Relaxed structures from a DFT study of interstitial F at the coincidence interface of B20 CoSi(001) with O-terminated α-quartz SiO2(0001)

They can include metastable forms and reference structures, such as a clean host or a free molecule. Learned potentials proposed many of the starting structures, and made any amorphous part.

A periodic cell (Co81FO84Si116), relaxed in r2SCAN with the first 53 atoms held:
282
Lattice="8.7644 0 0 -4.3822 17.5288 0 0.4487 0.4788 22.386" pbc="T T T"
Si 4.961 2.106 0.055
Si 5.24 7.024 0.192
Co 1.742 8.999 0.379
Si 0.798 11.449 0.407
Si 0.875 2.585 0.453
Si -3.545 15.672 0.505
Si 0.904 15.664 0.513
Co 1.72 0.313 0.612
Co 6.08 4.742 0.554
Co 1.71 4.808 0.555
Si 0.775 6.864 0.585
Co 6.117 9.206 0.722
Co 1.696 13.531 0.729
Co 6.09 0.322 0.773
Co -2.66 13.545 0.801
Si -0.496 4.602 1.247
Si 8.269 0.207 1.279
Si -0.508 8.976 1.32
Si 3.877 13.313 1.329
Si 3.868 0.141 1.441
Co 3.057 2.437 1.383
Si 3.843 4.599 1.356
Co -1.408 6.84 1.446
Co 3.075 6.915 1.446
Si 3.875 9.056 1.356
Co -1.292 11.284 1.366
Si -0.504 13.457 1.439
Co 7.423 2.461 1.516
Co 2.893 11.208 1.535
Co -1.381 15.606 1.588
Co 3.031 15.618 1.562
Si 5.923 9.866 20.24
Si 1.779 1.91 20.289
Si 1.935 6.838 20.293
Si 1.665 12.05 20.29
Si -2.712 14.77 20.303
Si 1.408 17.558 20.334
Si 5.902 5.007 20.362
O 5.599 11.293 20.96
O 2.257 5.487 21.055
O 2.32 0.68 21.152
O 5.605 1.396 21.216
O 0.958 2.953 21.24
O -2.026 13.551 21.185
O 5.63 6.295 21.336
O 5.339 15.816 21.296
O 1.158 16.252 21.252
O 1.503 8 21.426
O 6.083 8.739 21.401
O 1.635 10.843 21.438
O 1.351 13.187 21.415
O 6.093 3.86 21.544
Si -2.283 12.115 22.076
Co 0.834 1.568 2.683
Co 5.187 1.591 2.732
Si 1.704 3.8 2.688
Si 6.032 3.794 2.651
Co 0.835 5.944 2.71
Co 5.179 5.954 2.685
Si 1.687 8.199 2.694
Si 6.038 8.172 2.728
Co 0.755 10.285 2.695
Co 5.196 10.338 2.791
Si -2.734 12.511 2.776
Si 1.66 12.563 2.793
Co 0.805 14.723 2.839
Co 5.152 14.709 2.78
Si -2.724 16.943 2.778
Si 1.684 16.939 2.808
Si -1.335 5.953 3.524
Si 3.06 5.977 3.542
Si -1.354 10.354 3.544
Si 3.048 1.588 3.554
Si 7.438 1.589 3.563
Co -0.41 3.729 3.59
Co 3.927 3.715 3.601
Co -0.445 8.097 3.619
Co 3.937 8.118 3.636
Si 3.041 10.354 3.586
Si -1.351 14.73 3.641
Si 3.04 14.727 3.631
Co -0.459 12.478 3.673
Co 3.912 12.478 3.687
Co -0.452 16.872 3.694
Co 3.941 16.882 3.667
Co 1.734 0.274 4.926
Co 6.125 0.26 4.934
Si 0.869 2.406 4.94
Si 5.248 2.4 4.932
Co 1.75 4.634 4.873
Co 6.12 4.627 4.85
Si 0.874 6.777 4.93
Si 5.247 6.765 4.92
Co 1.729 9.03 4.888
Co 6.106 9.022 4.895
Co -2.657 13.407 4.943
Si 0.855 11.161 4.969
Si 5.245 11.171 4.991
Co 1.729 13.399 4.971
Si -3.539 15.555 5.004
Si 0.864 15.559 5.029
Si -0.507 4.596 5.72
Si 3.88 4.576 5.736
Si -0.528 8.977 5.748
Si 3.852 0.21 5.826
Si 8.238 0.202 5.803
Co 3.001 2.431 5.833
Co 7.386 2.458 5.785
Co -1.379 6.819 5.766
Co 3.005 6.823 5.798
Si 3.869 8.977 5.766
Si -0.508 13.366 5.81
Si 3.862 13.352 5.825
Co -1.379 11.221 5.851
Co 2.968 11.224 5.856
Co -1.39 15.631 5.855
Co 2.993 15.608 5.872
Co 0.76 1.529 7.071
Co 5.197 1.51 7.052
Si 1.695 3.747 7.146
Co 0.828 5.893 7.07
Co 5.192 5.899 7.054
Si 1.698 8.124 7.144
Si 6.064 8.144 7.095
Co 0.814 10.241 7.076
Co 5.175 10.293 7.111
Co 0.822 14.685 7.141
Co 5.148 14.703 7.144
Si 6.076 3.725 7.157
Si -2.725 12.536 7.198
Si -2.73 16.91 7.195
Si 1.666 16.941 7.281
Si 1.652 12.486 7.363
Si 7.364 1.521 7.932
Co 3.939 3.723 7.919
Co -0.441 3.776 7.934
Si 3.041 5.942 7.927
Si 7.449 5.988 7.919
Co -0.442 8.072 7.945
Si 3.002 10.29 7.937
Si -1.367 14.672 7.865
Si 3.151 1.563 8.032
Co 3.925 8.12 7.988
Si -1.239 10.42 8.04
Co 3.909 12.479 8.02
Co -0.538 12.589 8.034
Si 2.963 14.68 7.959
Co 3.878 16.909 8.075
Co -0.451 16.85 8.185
Co 1.661 0.329 9.191
Co 6.141 4.704 9.188
Co 6.149 9.049 9.164
Co 1.644 4.629 9.345
Si 5.296 6.798 9.321
Co -2.742 13.373 9.334
Si 0.693 2.352 9.361
Si 0.851 6.787 9.447
Co 1.76 8.924 9.4
Si 5.228 11.103 9.45
Co 1.732 16.027 9.428
Co 0.684 11.117 9.457
Co 5.426 0.861 9.613
Co 1.916 13.366 9.586
Si -2.625 15.683 9.736
Co 7.161 2.622 9.813
Co 3.995 15.043 9.829
Si 3.974 4.688 9.908
Co -0.465 14.746 9.879
Co 2.979 2.467 10.011
Co 3.076 6.749 10.012
Si -0.498 9.108 9.995
Co 2.929 11.09 9.971
Si -0.561 4.732 10.143
Co -1.315 6.974 10.147
Si 4.014 8.998 10.171
Si 3.229 17.643 10.201
Si -0.852 12.555 10.389
Si -0.898 17.694 10.481
Si 4.064 12.949 10.563
Si 1.686 14.787 11.269
Si 5.683 2.157 11.428
Si 1.572 10.016 11.412
Si 1.665 4.32 11.507
O 4.133 8.183 11.659
F 1.625 2.715 11.849
O 3.854 17.732 11.75
O 0.087 4.779 11.969
O 7.158 6.765 11.993
O -1.222 12.156 11.961
O 0.166 15.031 11.951
O 4.355 2.879 12.092
O -1.156 17.218 12.065
O 0.107 9.94 12.21
O 4.276 12.771 12.193
O 2.653 4.745 12.737
O 2.528 14.704 12.671
O 6.53 1.868 12.81
O 2.473 9.786 12.774
Si -0.679 5.949 12.967
Si -0.496 16.086 13.024
Si 7.865 0.989 13.131
Si 3.616 8.696 13.121
Si -0.572 11.162 13.06
Si 3.639 13.726 13.329
Si 3.668 3.625 13.376
O 0.498 6.815 13.648
O 0.251 1.941 13.749
O 4.802 9.401 13.916
O 0.519 12.015 13.888
O 0.586 16.821 13.95
O 3.012 7.493 14.012
O 4.775 14.654 13.957
O -1.481 15.238 13.971
O 7.345 5.062 14.086
O -1.583 10.438 14.058
O 2.857 2.539 14.242
O 4.766 4.41 14.219
O 3.113 17.457 14.29
O 2.984 12.799 14.467
Si 1.641 7.06 14.76
Si 1.424 2.086 14.857
Si 6.039 9.681 14.89
Si -2.682 14.656 14.88
Si 6.137 4.606 15.043
Si 1.745 17.062 15.046
Si 1.613 12.209 15.063
O 1.595 0.64 15.529
O 6.554 8.286 15.538
O -2.388 13.168 15.465
O 1.876 5.706 15.598
O 6.528 3.213 15.745
O 1.96 10.784 15.724
O 1.175 8.248 15.76
O 2.048 15.685 15.823
O 5.655 0.72 16.045
O 1.036 3.207 15.953
O 5.865 5.766 16.126
O 5.585 10.682 16.069
O -2.972 15.599 16.144
O 1.045 13.251 16.171
Si 1.446 9.569 16.644
Si 5.899 12.155 16.647
Si 1.423 4.594 16.685
Si 6.103 7.249 16.704
Si -3.002 17.102 16.714
Si 5.987 2.116 16.805
Si 1.456 14.644 16.903
O 4.702 7.756 17.325
O 0.061 10.027 17.34
O 4.521 12.65 17.325
O 0.08 5.066 17.449
O 4.66 2.707 17.507
O 4.343 17.298 17.466
O 0.143 15.305 17.555
O 2.67 4.431 17.697
O -1.675 12.019 17.745
O -1.726 17.254 17.683
O 7.254 7.158 17.84
O 2.576 9.288 17.758
O 7.156 1.878 17.888
O 2.6 14.351 18.01
Si 3.793 8.483 18.438
Si -0.644 10.978 18.433
Si 3.768 3.587 18.532
Si -0.67 16.35 18.492
Si 8.155 0.809 18.582
Si -0.555 6.056 18.556
Si 3.773 13.381 18.551
O 0.693 1.551 19.139
O 0.352 17.427 19.125
O 0.47 11.835 19.236
O 4.747 4.623 19.33
O 0.645 6.812 19.303
O 4.71 9.535 19.253
O 4.899 14.206 19.338
O 3.205 7.394 19.457
O -1.443 10.009 19.455
O 3.055 12.276 19.513
O -1.484 15.426 19.523
O 3.045 2.629 19.578
O 7.297 5.2 19.59
O 2.914 17.568 19.72

A periodic cell (Co81FO84Si116), relaxed in r2SCAN with the first 53 atoms held:
282
Lattice="8.7644 0 0 -4.3822 17.5288 0 0.4487 0.4788 22.386" pbc="T T T"
Si 4.961 2.106 0.055
Si 5.24 7.024 0.192
Co 1.742 8.999 0.379
Si 0.798 11.449 0.407
Si 0.875 2.585 0.453
Si -3.545 15.672 0.505
Si 0.904 15.664 0.513
Co 1.72 0.313 0.612
Co 6.08 4.742 0.554
Co 1.71 4.808 0.555
Si 0.775 6.864 0.585
Co 6.117 9.206 0.722
Co 1.696 13.531 0.729
Co 6.09 0.322 0.773
Co -2.66 13.545 0.801
Si -0.496 4.602 1.247
Si 8.269 0.207 1.279
Si -0.508 8.976 1.32
Si 3.877 13.313 1.329
Si 3.868 0.141 1.441
Co 3.057 2.437 1.383
Si 3.843 4.599 1.356
Co -1.408 6.84 1.446
Co 3.075 6.915 1.446
Si 3.875 9.056 1.356
Co -1.292 11.284 1.366
Si -0.504 13.457 1.439
Co 7.423 2.461 1.516
Co 2.893 11.208 1.535
Co -1.381 15.606 1.588
Co 3.031 15.618 1.562
Si 5.923 9.866 20.24
Si 1.779 1.91 20.289
Si 1.935 6.838 20.293
Si 1.665 12.05 20.29
Si -2.712 14.77 20.303
Si 1.408 17.558 20.334
Si 5.902 5.007 20.362
O 5.599 11.293 20.96
O 2.257 5.487 21.055
O 2.32 0.68 21.152
O 5.605 1.396 21.216
O 0.958 2.953 21.24
O -2.026 13.551 21.185
O 5.63 6.295 21.336
O 5.339 15.816 21.296
O 1.158 16.252 21.252
O 1.503 8 21.426
O 6.083 8.739 21.401
O 1.635 10.843 21.438
O 1.351 13.187 21.415
O 6.093 3.86 21.544
Si -2.283 12.115 22.076
Co 0.84 1.569 2.687
Co 5.194 1.593 2.735
Si 1.71 3.801 2.688
Si 6.038 3.796 2.651
Co 0.842 5.947 2.706
Co 5.186 5.959 2.678
Si 1.691 8.206 2.689
Si 6.043 8.18 2.726
Co 0.757 10.291 2.694
Co 5.199 10.346 2.788
Si -2.731 12.521 2.78
Si 1.664 12.572 2.794
Co 0.807 14.73 2.842
Co 5.154 14.715 2.785
Si -2.719 16.948 2.787
Si 1.692 16.946 2.815
Si -1.324 5.956 3.519
Si 3.069 5.983 3.537
Si -1.352 10.366 3.543
Si 3.057 1.594 3.56
Si 7.449 1.596 3.571
Co -0.399 3.728 3.595
Co 3.938 3.719 3.601
Co -0.439 8.106 3.614
Co 3.941 8.129 3.631
Si 3.047 10.365 3.585
Si -1.347 14.743 3.649
Si 3.044 14.743 3.639
Co -0.457 12.491 3.675
Co 3.915 12.491 3.689
Co -0.445 16.882 3.703
Co 3.948 16.892 3.683
Co 6.139 4.635 4.846
Co 1.748 0.285 4.942
Co 6.147 0.275 4.948
Si 5.269 2.406 4.936
Co 1.763 4.64 4.869
Si 0.888 6.787 4.917
Si 5.262 6.78 4.9
Co 1.737 9.042 4.882
Co 6.106 9.036 4.891
Co -2.657 13.422 4.949
Si 0.883 2.407 4.957
Si 0.86 11.175 4.963
Si 5.246 11.185 4.991
Co 1.736 13.412 4.972
Si -3.529 15.575 5.02
Si 0.874 15.578 5.036
Si -0.484 4.603 5.721
Si 3.895 4.592 5.726
Co -1.366 6.834 5.746
Si -0.523 8.996 5.734
Si 3.872 0.227 5.844
Si 8.257 0.226 5.843
Co 3.03 2.436 5.836
Co 7.415 2.462 5.812
Co 3.019 6.846 5.785
Si 3.875 8.99 5.765
Co -1.379 11.235 5.843
Si -0.508 13.383 5.814
Si 3.869 13.373 5.829
Co 2.974 11.237 5.852
Co -1.386 15.649 5.87
Co 3.003 15.637 5.887
Co 5.21 5.938 7.017
Co 5.232 1.537 7.069
Co 0.786 1.552 7.114
Si 1.716 3.749 7.114
Si 6.096 3.752 7.118
Co 0.854 5.916 7.054
Si 1.71 8.14 7.13
Si 6.07 8.162 7.087
Co 0.82 10.254 7.064
Co 5.171 10.3 7.113
Co 0.826 14.704 7.135
Si -2.723 12.557 7.201
Co 5.155 14.73 7.16
Si -2.705 16.95 7.235
Si 1.65 12.503 7.346
Si 1.71 16.985 7.313
Co 3.969 3.756 7.905
Si -1.279 6.021 7.88
Si 3.082 5.966 7.914
Co -0.434 8.108 7.924
Si 3.004 10.306 7.932
Si -1.356 14.693 7.89
Co -0.394 3.77 7.954
Co 3.921 8.088 8.037
Si -1.239 10.43 8.028
Co 3.906 12.494 8.018
Co -0.537 12.588 8.027
Si 2.952 14.684 7.958
Si 3.212 1.616 8.092
Si 7.41 1.588 8.05
Co 3.908 16.928 8.147
Co -0.415 16.878 8.153
Co 6.221 4.741 9.101
Co 1.75 0.405 9.24
Co 1.772 4.666 9.239
Co 6.153 9.061 9.169
Si 5.331 6.795 9.313
Co -2.736 13.403 9.34
Si 0.873 6.83 9.401
Co 1.781 8.934 9.374
Co 0.691 11.117 9.438
Si 5.247 11.133 9.444
Co 1.676 16.001 9.431
Si 0.881 2.478 9.524
Co 5.466 0.926 9.647
Co 1.88 13.34 9.588
Si -2.718 15.732 9.734
Co 3.94 15.009 9.842
Si 4.092 4.69 9.918
Co -0.529 14.93 9.926
Co 7.364 2.681 9.96
Si -0.489 9.128 9.988
Co 2.936 11.091 9.979
Co 3.205 2.562 10.123
Si -0.421 4.785 10.078
Co -1.292 6.997 10.106
Si 4.03 9.042 10.147
Co 3.015 6.699 10.207
Si 3.137 17.524 10.237
Si -0.818 12.623 10.363
Si -0.802 17.486 10.47
Si 4.069 12.933 10.584
Si 1.671 14.736 11.272
Si 1.927 5.119 11.396
Si 1.582 10.016 11.399
Si 5.546 1.993 11.569
O 4.037 8.073 11.575
F 6.399 3.445 11.657
O 3.835 17.646 11.742
O 0.221 4.948 11.84
O -1.193 12.193 11.927
O 7.136 6.788 11.96
O 0.157 14.935 11.985
O 4.07 2.545 12.103
O -1.052 17.179 12.106
O 0.104 9.958 12.178
O 4.287 12.757 12.214
O 2.531 14.688 12.665
O 2.527 4.536 12.785
O 2.45 9.698 12.767
O 6.307 1.427 12.912
Si -0.701 5.941 12.906
Si -0.598 11.166 13.028
Si 3.574 8.583 13.074
Si -0.477 16.004 13.067
Si 7.8 0.824 13.151
Si 3.621 13.701 13.343
Si 3.551 3.434 13.374
O 0.178 1.88 13.643
O 0.426 6.794 13.687
O 4.793 9.262 13.842
O 7.317 4.958 13.947
O 0.467 11.989 13.915
O 2.969 7.375 13.958
O -1.653 10.421 13.968
O 4.734 14.626 14.007
O -1.523 15.184 13.966
O 0.613 16.641 14.045
O 4.755 4.191 14.103
O 2.754 2.404 14.299
O 3.189 17.3 14.35
O 2.941 12.764 14.456
Si 1.282 2.01 14.841
Si 1.606 7 14.764
Si 6.007 9.631 14.823
Si 6.111 4.521 14.925
Si -2.702 14.603 14.898
Si 1.58 12.177 15.072
Si 1.791 16.962 15.094
O 1.409 0.571 15.532
O 6.557 8.265 15.503
O -2.408 13.104 15.451
O 1.833 5.64 15.592
O 6.531 3.182 15.714
O 1.938 10.748 15.713
O 1.206 8.202 15.766
O 0.919 3.161 15.913
O 5.816 5.741 15.945
O 2.111 15.621 15.919
O 5.699 0.67 16.029
O 5.524 10.634 15.992
O 1.03 13.208 16.197
O -2.953 15.526 16.184
Si 6.103 7.178 16.624
Si 1.471 9.526 16.647
Si 5.88 12.08 16.621
Si 1.408 4.506 16.669
Si -3.018 17.034 16.733
Si 6.029 2.071 16.783
Si 1.46 14.581 16.956
O 4.729 7.674 17.319
O 4.528 12.586 17.343
O 0.101 9.955 17.384
O 4.726 2.644 17.539
O 0.119 4.971 17.514
O 2.707 4.313 17.609
O 0.148 15.264 17.585
O -1.685 17.248 17.615
O 4.37 17.179 17.568
O 7.274 7.044 17.734
O 2.637 9.259 17.721
O -1.673 11.919 17.693
O 7.228 1.829 17.829
O 2.583 14.264 18.071
Si 3.83 8.439 18.418
Si -0.624 10.937 18.436
Si 3.801 3.541 18.518
Si -0.663 16.346 18.478
Si 8.181 0.771 18.595
Si -0.536 6.015 18.55
Si 3.791 13.321 18.576
O 0.711 1.543 19.128
O 0.361 17.42 19.116
O 4.748 9.504 19.22
O 0.476 11.837 19.221
O 4.757 4.61 19.312
O 0.646 6.813 19.291
O 4.911 14.171 19.344
O 3.211 7.383 19.455
O -1.423 10.002 19.486
O 3.082 12.219 19.547
O -1.509 15.453 19.511
O 3.056 2.624 19.585
O 7.303 5.206 19.606
O 2.918 17.582 19.744

A periodic cell (Co81FO84Si116), relaxed in r2SCAN with the first 53 atoms held:
282
Lattice="8.7644 0 0 -4.3822 17.5288 0 0.4487 0.4788 22.386" pbc="T T T"
Si 4.961 2.106 0.055
Si 5.24 7.024 0.192
Co 1.742 8.999 0.379
Si 0.798 11.449 0.407
Si 0.875 2.585 0.453
Si -3.545 15.672 0.505
Si 0.904 15.664 0.513
Co 1.72 0.313 0.612
Co 6.08 4.742 0.554
Co 1.71 4.808 0.555
Si 0.775 6.864 0.585
Co 6.117 9.206 0.722
Co 1.696 13.531 0.729
Co 6.09 0.322 0.773
Co -2.66 13.545 0.801
Si -0.496 4.602 1.247
Si 8.269 0.207 1.279
Si -0.508 8.976 1.32
Si 3.877 13.313 1.329
Si 3.868 0.141 1.441
Co 3.057 2.437 1.383
Si 3.843 4.599 1.356
Co -1.408 6.84 1.446
Co 3.075 6.915 1.446
Si 3.875 9.056 1.356
Co -1.292 11.284 1.366
Si -0.504 13.457 1.439
Co 7.423 2.461 1.516
Co 2.893 11.208 1.535
Co -1.381 15.606 1.588
Co 3.031 15.618 1.562
Si 5.923 9.866 20.24
Si 1.779 1.91 20.289
Si 1.935 6.838 20.293
Si 1.665 12.05 20.29
Si -2.712 14.77 20.303
Si 1.408 17.558 20.334
Si 5.902 5.007 20.362
O 5.599 11.293 20.96
O 2.257 5.487 21.055
O 2.32 0.68 21.152
O 5.605 1.396 21.216
O 0.958 2.953 21.24
O -2.026 13.551 21.185
O 5.63 6.295 21.336
O 5.339 15.816 21.296
O 1.158 16.252 21.252
O 1.503 8 21.426
O 6.083 8.739 21.401
O 1.635 10.843 21.438
O 1.351 13.187 21.415
O 6.093 3.86 21.544
Si -2.283 12.115 22.076
Co 0.835 1.567 2.687
Co 5.19 1.59 2.737
Si 1.706 3.798 2.689
Si 6.034 3.792 2.653
Co 0.837 5.942 2.708
Co 5.183 5.953 2.682
Si 1.688 8.2 2.688
Si 6.039 8.173 2.724
Co 0.756 10.287 2.691
Co 5.199 10.342 2.785
Si -2.731 12.517 2.776
Si 1.662 12.568 2.791
Co 0.805 14.727 2.841
Co 5.154 14.712 2.782
Si -2.722 16.946 2.784
Si 1.687 16.943 2.813
Si -1.333 5.949 3.523
Si 3.064 5.974 3.538
Si -1.354 10.358 3.539
Si 3.05 1.59 3.56
Si 7.441 1.592 3.571
Co -0.408 3.726 3.595
Co 3.932 3.714 3.602
Co -0.444 8.096 3.613
Co 3.941 8.116 3.628
Si 3.046 10.354 3.579
Si -1.349 14.738 3.645
Si 3.042 14.736 3.633
Co -0.459 12.485 3.67
Co 3.915 12.485 3.68
Co -0.45 16.878 3.701
Co 3.944 16.89 3.676
Co 1.736 0.279 4.939
Co 6.13 0.267 4.947
Si 5.256 2.403 4.942
Co 1.755 4.632 4.871
Co 6.127 4.625 4.857
Si 0.878 6.774 4.919
Si 5.255 6.763 4.914
Co 1.733 9.027 4.876
Co 6.105 9.023 4.888
Co -2.654 13.415 4.943
Si 0.87 2.403 4.954
Si 0.857 11.165 4.951
Si 5.252 11.177 4.979
Co 1.733 13.405 4.966
Si -3.534 15.566 5.012
Si 0.866 15.567 5.032
Si -0.502 4.594 5.724
Si 3.887 4.578 5.735
Si -0.529 8.982 5.73
Si 3.855 0.22 5.84
Si 8.244 0.216 5.827
Co 3.012 2.433 5.837
Co 7.396 2.459 5.809
Co -1.377 6.819 5.76
Co 3.016 6.823 5.789
Si 3.877 8.97 5.75
Co -1.377 11.233 5.843
Co 2.971 11.233 5.824
Si -0.504 13.371 5.81
Si 3.868 13.361 5.816
Co -1.389 15.641 5.866
Co 2.997 15.62 5.873
Co 0.801 10.253 7.046
Co 0.77 1.542 7.106
Co 5.199 1.525 7.07
Si 1.694 3.744 7.125
Co 0.829 5.901 7.055
Co 5.204 5.904 7.054
Si 1.685 8.117 7.11
Si 6.064 8.146 7.092
Co 5.181 10.289 7.091
Co 0.822 14.687 7.139
Co 5.158 14.707 7.15
Si 6.091 3.73 7.174
Si -2.721 12.541 7.199
Si -2.72 16.931 7.226
Si 1.669 16.962 7.284
Si 1.653 12.474 7.359
Co 3.945 3.747 7.921
Si -1.296 5.996 7.914
Si 3.049 5.951 7.921
Co -0.458 8.096 7.92
Si 3.017 10.269 7.852
Si -1.369 14.669 7.869
Si 2.972 14.67 7.937
Si 7.397 1.541 8.001
Co -0.416 3.777 7.953
Co 3.923 8.061 8.009
Si -1.254 10.415 8.023
Co 3.906 12.466 8.007
Co -0.531 12.588 8.044
Si 3.153 1.601 8.07
Co 3.888 16.905 8.103
Co -0.463 16.856 8.197
Co 1.683 0.377 9.235
Co 6.178 4.733 9.197
Co 1.765 8.936 9.221
Co 6.129 9.055 9.173
Co 1.712 4.667 9.262
Si 5.305 6.812 9.333
Si 0.837 6.832 9.409
Si 5.233 11.122 9.441
Co -2.761 13.356 9.354
Co 1.689 15.971 9.379
Si 0.791 2.457 9.517
Co 0.65 11.077 9.463
Co 1.917 13.367 9.541
Co 5.463 0.854 9.578
Si -2.661 15.69 9.704
Co 3.965 15.005 9.826
Co 7.211 2.678 9.87
Si 4.039 4.692 9.92
Co 2.899 11.083 9.887
Co -0.466 14.674 9.871
Si -0.477 9.141 9.993
Co 3.079 2.531 10.094
Co -1.314 7.011 10.117
Si 3.962 9.066 10.106
Si -0.488 4.744 10.161
Co 2.985 6.7 10.208
Si 3.148 17.513 10.199
Si -0.911 12.504 10.424
Si -0.86 17.709 10.475
Si 4.042 12.912 10.608
Si 1.678 14.809 11.242
Si 5.665 2.135 11.373
Si 1.889 5.148 11.417
O 3.91 8.146 11.548
Si 1.741 10.722 11.749
O 3.784 17.684 11.723
O 0.2 5.006 11.891
O 7.064 6.79 11.947
O 0.157 14.984 11.938
O 4.254 2.793 11.982
O -1.223 12.164 12.019
O -1.11 17.202 12.044
O 0.315 10.091 12.348
F 1.575 12.248 12.315
O 4.241 12.827 12.25
O 2.563 14.839 12.612
O 6.444 1.824 12.79
O 2.494 4.514 12.785
Si -0.82 5.926 12.923
O 2.745 10.045 12.865
Si -0.519 16.036 13.007
Si 7.804 0.97 13.087
Si 3.499 8.645 13.07
Si -0.658 11.134 13.146
Si 3.58 3.446 13.324
Si 3.532 13.774 13.361
O 0.253 1.923 13.582
O 2.632 7.452 13.716
O 7.155 4.827 13.797
O -1.823 10.237 13.771
O 0.14 6.761 13.899
O -1.577 15.199 13.88
O 4.736 8.908 14.037
O 0.546 16.726 13.986
O 2.829 2.271 14.111
O 4.66 14.65 14.078
O 4.635 4.218 14.235
O 0.123 11.901 14.341
O 3.073 17.477 14.284
O 2.73 12.922 14.463
Si 1.365 2.035 14.764
Si 1.453 7.09 14.762
Si 5.971 9.547 14.837
Si 6.064 4.503 14.933
Si -2.72 14.63 14.875
Si 1.721 17.031 15.048
Si 1.462 12.244 15.188
O -2.418 13.139 15.438
O 1.404 0.638 15.543
O 6.653 8.31 15.628
O 6.524 3.179 15.723
O 1.849 5.807 15.652
O 1.166 8.355 15.708
O 1.081 3.27 15.764
O 2.018 10.869 15.824
O 2.071 15.679 15.847
O 5.894 5.764 15.924
O 5.515 10.665 15.913
O 5.615 0.694 16.033
O -2.886 15.583 16.154
O 0.986 13.282 16.333
Si 1.457 4.581 16.636
Si 5.869 12.093 16.585
Si 6.145 7.177 16.664
Si 1.494 9.604 16.664
Si -3.008 17.078 16.724
Si 6.006 2.075 16.791
Si 1.48 14.681 16.971
O 4.751 7.644 17.34
O 4.517 12.603 17.312
O 0.124 10.006 17.41
O 0.135 4.931 17.499
O 4.369 17.183 17.547
O 4.719 2.667 17.553
O 2.734 4.368 17.597
O 0.192 15.381 17.616
O -1.702 17.309 17.64
O 2.646 9.223 17.715
O -1.703 11.915 17.678
O 7.217 1.813 17.818
O 7.287 7.007 17.789
O 2.651 14.379 18.044
Si 3.842 8.422 18.422
Si -0.64 10.967 18.444
Si 3.793 3.569 18.52
Si 3.793 13.352 18.545
Si -0.682 16.407 18.502
Si 8.177 0.762 18.587
Si -0.516 5.96 18.561
O 0.699 1.535 19.138
O 4.747 9.501 19.221
O 0.321 17.487 19.154
O 4.751 4.629 19.318
O 0.659 6.777 19.287
O 0.439 11.867 19.256
O 4.927 14.154 19.342
O 3.219 7.38 19.47
O -1.428 10.009 19.483
O 3.049 12.253 19.498
O -1.519 15.471 19.505
O 3.033 2.649 19.573
O 7.319 5.156 19.618
O 2.909 17.562 19.726
